Relaxed surfaces of Pd2PAs2Sb (P2/c)

Miller indices refer to the conventional cell with roughly a = 14.5 Å, b = 6.2 Å, c = 6.2 Å, beta = 105.5°. A slab's termination, or an adsorbate's site, needn't be the most stable one. Unless it was free, the lattice is the bulk crystal's, which may come from another functional.

A (100) slab (8 As, 4 P, 8 Pd and 4 Sb atoms), relaxed in RPBE:
24
Lattice="6.3023 0 0 0 6.3738 0 0 0 24.7271" pbc="T T F"
Sb 5.596 4.964 6.983
Pd 1.624 5.813 7.77
As 3.912 0.362 8.059
Pd 4.674 2.737 8.061
As 2.438 3.6 8.073
Sb 0.661 1.693 8.255
As 3.896 0.08 10.527
As 2.399 3.333 10.584
Pd 1.44 0.955 10.874
Pd 4.808 4.077 10.908
P 5.499 1.782 11.242
P 0.712 4.966 11.248
P 5.499 1.388 13.445
P 0.712 4.579 13.439
Pd 1.44 2.216 13.813
Pd 4.808 5.468 13.779
As 2.399 6.212 14.103
As 3.896 3.091 14.16
Sb 0.661 1.478 16.432
Pd 4.674 0.434 16.626
As 3.912 2.809 16.627
As 2.438 5.945 16.614
Pd 1.624 3.732 16.916
Sb 5.596 4.581 17.704
